Relaxed structures from a DFT study of a free-standing (110) film of 4 cation layers cut from rutile (P42/mnm) SnO2; 2×1 cell, with 2 × (O replaced by 2 F) on each face per 43 Å² cell

They can include metastable forms, forms that only their symmetry keeps from distorting, and reference structures, such as a clean host or a free molecule. Many lattices were held, and may come from another functional. Learned potentials proposed many of the starting structures, and made any amorphous part.

A film (8 F, 28 O and 16 Sn atoms), relaxed in r2SCAN+rVV10:
52
Lattice="6.4011 0 0 0 6.7145 0 0 0 28.1" pbc="T T F"
F 0.019 6.683 7.022
F 3.219 6.683 7.022
F 0.019 3.358 7.791
F 3.219 3.358 7.791
Sn 0.019 6.712 8.92
Sn 3.219 6.712 8.92
O 1.619 1.34 9.022
O 4.82 1.34 9.022
O 1.619 5.372 9.042
O 4.82 5.372 9.042
Sn 1.619 3.356 9.122
Sn 4.82 3.356 9.122
O 0.019 3.351 10.376
O 3.22 3.351 10.376
O 0.019 0.01 11.007
O 3.22 0.01 11.007
Sn 1.619 0.007 12.301
Sn 4.82 0.007 12.301
O 1.619 2.062 12.394
O 4.82 2.062 12.394
Sn 0.019 3.364 12.441
Sn 3.219 3.364 12.441
O 1.619 4.666 12.384
O 4.82 4.666 12.384
O 0.019 0.004 13.619
O 3.22 0.004 13.619
O 0.019 3.371 14.481
O 3.22 3.371 14.481
Sn 0.019 0.011 15.659
Sn 3.22 0.011 15.659
O 1.619 1.313 15.707
O 4.82 1.313 15.707
O 1.619 5.424 15.715
O 4.82 5.424 15.715
Sn 1.619 3.368 15.799
Sn 4.82 3.368 15.799
O 0.019 3.365 17.093
O 3.22 3.365 17.093
O 0.019 0.02 17.724
O 3.22 0.02 17.724
Sn 1.619 0.014 18.978
Sn 4.82 0.014 18.978
O 1.619 2.03 19.077
O 4.82 2.03 19.077
O 1.619 4.713 19.058
O 4.82 4.713 19.058
Sn 0.019 3.372 19.18
Sn 3.22 3.372 19.18
F 0.019 0.012 20.309
F 3.219 0.012 20.309
F 0.018 3.399 21.078
F 3.218 3.399 21.078
